Relaxed structures from a DFT study of interstitial F in amorphous InGaZnO4 (cooled at 3 K/ps)

They can include metastable forms and reference structures, such as a clean host or a free molecule. Learned potentials proposed many of the starting structures, and made any amorphous part.

A periodic cell (FGa24In24O96Zn24, charge -1), relaxed in r2SCAN:
169
Lattice="12.7998 0 0 0 12.7998 0 0 0 12.7998" pbc="T T T"
In 1.546 2.413 0.072
O 7.074 11.386 0.063
O 4.12 6.41 0.284
O 1.649 11.848 0.318
O 6.411 8.664 0.439
O 9.64 10.393 0.625
O 11.53 12.275 0.73
O 4.631 3.51 0.883
O 1.852 4.644 0.869
In 9.826 6.441 0.864
Ga 3.473 8.039 0.941
O 11.354 7.719 0.984
O 1.655 8.042 1.075
O 12.535 1.99 1.152
O 11.756 4.85 1.164
O 4.611 10.82 1.183
In 3.351 12.571 1.208
O 9.033 4.547 1.262
Ga 3.664 4.983 1.361
O 5.271 0.581 1.538
O 12.619 9.815 1.502
Ga 0.271 11.564 1.479
Zn 9.523 12.231 1.662
O 2.437 1.584 1.8
O 6.485 6.138 1.81
Ga 6.295 11.759 1.754
In 10.722 3.135 1.889
Ga 5.336 2.323 2.106
Ga 0.503 5.095 2.156
O 9.989 1.22 2.309
Ga 7.546 4.761 2.34
In 10.556 9.225 2.301
O 7.087 2.924 2.359
O 8.842 7.903 2.432
Zn 6.784 8.29 2.383
O 4.288 8.197 2.588
O 7.732 12.62 2.621
Ga 0.747 8.572 2.662
In 0.802 1.535 3.111
O 0.5 6.652 3.116
O 6.425 10.345 3.074
O 3.44 5.233 3.151
O 0.32 12.166 3.229
O 10.05 11.055 3.251
O 0.597 3.741 3.424
In 4.183 10.138 3.372
O 3.175 11.981 3.383
In 8.432 1.702 3.642
O 4.622 2.674 3.753
O 11.982 8.795 3.845
O 1.956 9.474 3.809
O 10.074 3.308 4.008
O 7.744 5.027 4.137
In 4.625 6.665 4.104
Zn 3.821 0.866 4.188
Zn 2.633 3.712 4.164
In 8.09 11.186 4.178
In 11.152 12.485 4.336
O 10.343 6.376 4.401
Ga 11.99 7.052 4.436
Zn 8.57 7.397 4.415
O 6.436 7.744 4.373
Zn 6.171 3.775 4.501
O 12.187 1.409 4.661
O 2.208 1.817 4.723
Zn 11.937 3.237 4.866
O 9.148 0.142 5.026
In 1.416 11.316 4.966
O 7.194 2.327 5.244
O 8.496 9.391 5.286
O 5.132 0.153 5.429
In 9.445 4.762 5.41
O 5.306 5.182 5.49
Zn 1.848 8.348 5.457
O 4.48 10.023 5.495
O 3.351 7.227 5.737
O 0.365 7.092 5.867
O 12.164 11.52 5.935
In 6.324 9.097 5.983
F 6.864 11.259 5.973
O 2.15 4.231 6.064
O 11.953 4.567 6.202
Ga 5.859 1.576 6.305
Ga 0.816 5.411 6.444
O 8.471 6.505 6.365
Ga 4.325 11.626 6.433
O 2.609 12.356 6.425
Zn 4.036 4.31 6.643
O 1.392 9.844 6.584
Zn 6.634 5.959 6.675
Zn 8.685 0.54 6.82
In 2.274 1.685 6.829
O 4.322 2.438 6.882
Zn 12.255 9.727 6.999
Ga 9.038 9.898 7.006
O 5.681 7.6 7.428
O 10.509 8.955 7.448
O 9.486 4.053 7.471
Ga 3.86 7.3 7.478
Zn 12.065 12.662 7.541
O 7.032 1.146 7.65
Zn 9.736 7.176 7.657
O 8.82 11.566 7.699
O 0.459 1.294 7.81
O 7.429 9.422 7.866
O 10.141 0.999 8.121
Zn 11.556 4.746 8.129
O 4.947 11.19 8.149
O 3.832 5.544 8.153
O 6.431 4.86 8.303
O 0.713 5.581 8.325
Zn 6.892 11.334 8.442
Zn 1.891 9.874 8.522
Ga 9.894 2.684 8.687
Zn 8.24 4.916 8.782
O 3.126 8.315 8.811
O 10.956 6.373 8.932
O 0.136 9.013 8.852
O 11.527 11.399 8.911
O 2.307 2.797 8.978
Zn 2.227 4.757 9.075
O 8.455 6.84 9.335
In 6.728 8.069 9.3
O 4.599 0.825 9.37
Zn 12.779 7.15 9.401
In 6.639 1.832 9.533
O 11.429 3.313 9.463
Ga 5.081 5.127 9.563
In 9.638 12.198 9.561
In 0.365 2.202 9.687
Ga 4.072 11.88 9.665
O 8.455 3.093 9.833
O 2.316 11.353 9.754
Ga 11.536 9.758 9.856
O 7.476 12.499 9.955
Ga 3.613 2.159 10.119
O 5.093 3.34 10.138
O 5.476 6.77 10.461
Ga 9.905 6.87 10.577
O 3.212 5.314 10.654
In 3.32 7.446 10.711
O 9.75 10.286 10.668
O 11.309 8.08 10.845
O 6.58 9.547 10.755
O 1.161 7.152 11.155
Zn 1.109 11.858 11.211
O 0.231 0.916 11.333
O 4.904 11.654 11.321
O 0.643 3.72 11.354
O 10.25 0.052 11.457
O 12.434 10.425 11.483
O 10.157 5.318 11.591
Ga 6.543 12.579 11.572
O 6.665 1.62 11.686
O 3.114 1.69 11.772
Zn 1.624 5.366 11.836
In 8.72 3.708 11.909
Zn 11.697 4.221 11.936
O 6.911 4.661 11.922
Zn 5.584 3.212 12.084
O 8.625 7.393 12.076
O 3.768 8.925 12.106
In 8.21 9.489 12.138
Ga 10.773 11.159 12.129
Ga 5.306 10.003 12.272
Ga 11.502 1.082 12.484
O 10.458 2.68 12.472
In 6.365 6.609 12.543
In 0.005 8.452 12.467

A periodic cell (FGa24In24O96Zn24, charge -1), relaxed in HSE06:
169
Lattice="12.7998 0 0 0 12.7998 0 0 0 12.7998" pbc="T T T"
In 1.532 2.401 0.075
O 7.064 11.388 0.061
O 4.124 6.407 0.3
O 1.645 11.852 0.343
O 6.42 8.665 0.419
O 9.631 10.397 0.623
O 11.522 12.286 0.739
O 4.636 3.51 0.881
O 1.859 4.642 0.875
In 9.795 6.474 0.856
Ga 3.472 8.035 0.945
O 11.339 7.724 0.968
O 12.521 1.995 1.149
O 1.656 8.07 1.073
O 11.762 4.836 1.184
O 4.61 10.82 1.18
O 9.041 4.574 1.255
In 3.337 12.549 1.26
Ga 3.666 4.978 1.366
O 12.609 9.816 1.502
Ga 0.256 11.564 1.487
O 5.252 0.575 1.561
Zn 9.512 12.247 1.667
O 2.408 1.562 1.799
O 6.526 6.16 1.783
Ga 6.286 11.757 1.752
In 10.7 3.146 1.878
Ga 5.315 2.32 2.111
O 9.884 1.282 2.215
Ga 0.511 5.081 2.16
Ga 7.556 4.771 2.331
In 10.557 9.233 2.289
O 7.05 2.951 2.392
O 8.857 7.91 2.433
Zn 6.79 8.279 2.374
O 4.275 8.198 2.596
O 7.715 12.608 2.637
Ga 0.743 8.578 2.659
In 0.79 1.526 3.11
O 0.489 6.651 3.093
O 6.424 10.34 3.065
O 3.462 5.236 3.151
O 10.052 11.063 3.248
O 0.33 12.149 3.243
O 0.614 3.732 3.424
In 4.203 10.127 3.38
O 3.193 11.958 3.399
In 8.422 1.697 3.639
O 4.585 2.663 3.75
O 11.97 8.784 3.824
O 1.945 9.47 3.817
O 10.061 3.317 3.997
O 7.749 5.04 4.126
In 4.609 6.672 4.121
Zn 3.809 0.856 4.218
Zn 2.633 3.695 4.163
In 8.086 11.183 4.17
O 10.347 6.373 4.434
Ga 11.99 7.048 4.418
Zn 8.57 7.385 4.416
O 6.422 7.74 4.377
In 11.159 12.441 4.37
Zn 6.166 3.771 4.474
O 12.123 1.407 4.58
O 2.176 1.788 4.741
Zn 11.926 3.239 4.843
O 9.154 0.135 5.021
In 1.427 11.299 4.973
O 7.175 2.317 5.219
O 8.482 9.399 5.28
In 9.432 4.757 5.401
O 5.134 0.159 5.455
O 5.306 5.174 5.477
Zn 1.836 8.341 5.462
O 4.506 10.024 5.494
O 3.364 7.251 5.749
O 0.369 7.07 5.837
O 2.165 4.25 6.046
In 6.331 9.089 5.979
F 6.873 11.257 5.96
O 12.185 11.535 5.953
O 11.974 4.539 6.206
Ga 5.861 1.585 6.314
Ga 0.818 5.401 6.434
O 8.469 6.486 6.37
Ga 4.344 11.618 6.438
O 2.624 12.336 6.414
Zn 4.038 4.308 6.64
O 1.386 9.839 6.59
Zn 6.621 5.962 6.666
Zn 8.673 0.515 6.827
In 2.287 1.653 6.835
O 4.309 2.43 6.875
Zn 12.25 9.739 7.022
Ga 9.027 9.9 6.998
O 5.685 7.608 7.434
O 10.499 8.954 7.402
O 9.491 4.039 7.453
Ga 3.871 7.302 7.487
Zn 9.745 7.178 7.647
Zn 12.069 12.671 7.571
O 7.054 1.224 7.655
O 8.805 11.552 7.718
O 0.501 1.27 7.842
O 7.431 9.399 7.859
O 10.135 0.985 8.127
Zn 11.569 4.747 8.125
O 3.844 5.547 8.15
O 4.947 11.2 8.158
O 6.435 4.883 8.308
O 0.724 5.596 8.312
Zn 1.893 9.87 8.53
Zn 6.89 11.268 8.505
Ga 9.898 2.677 8.675
Zn 8.249 4.91 8.754
O 3.129 8.309 8.818
O 10.961 6.372 8.926
O 0.131 9.024 8.864
O 11.511 11.384 8.91
O 2.308 2.811 8.989
Zn 2.235 4.767 9.06
O 8.468 6.836 9.333
In 6.745 8.047 9.301
O 4.598 0.835 9.388
O 11.448 3.29 9.419
Zn 12.782 7.156 9.4
In 6.644 1.831 9.544
Ga 5.086 5.136 9.561
In 9.639 12.192 9.566
In 0.381 2.211 9.7
Ga 4.067 11.89 9.667
O 8.468 3.096 9.831
O 2.318 11.357 9.764
Ga 11.547 9.767 9.882
O 7.48 12.495 9.956
Ga 3.619 2.179 10.123
O 5.1 3.353 10.143
O 5.484 6.771 10.464
O 3.214 5.342 10.641
Ga 9.917 6.876 10.568
In 3.316 7.456 10.71
O 6.604 9.54 10.736
O 9.756 10.292 10.68
O 11.315 8.085 10.841
O 1.164 7.157 11.169
Zn 1.119 11.866 11.233
O 0.221 0.924 11.332
O 4.917 11.631 11.302
O 0.641 3.725 11.365
O 10.258 0.049 11.453
O 12.432 10.427 11.504
O 10.175 5.338 11.593
Ga 6.537 12.57 11.564
O 6.644 1.604 11.672
O 3.083 1.715 11.759
Zn 1.645 5.361 11.837
In 8.751 3.748 11.883
O 6.935 4.666 11.937
Zn 11.711 4.234 11.988
Zn 5.61 3.221 12.088
O 8.631 7.406 12.064
O 3.786 8.906 12.108
In 8.214 9.492 12.129
Ga 10.77 11.166 12.14
Ga 5.312 9.999 12.271
O 10.458 2.695 12.45
Ga 11.493 1.092 12.483
In 6.359 6.611 12.535
In 0.001 8.445 12.472
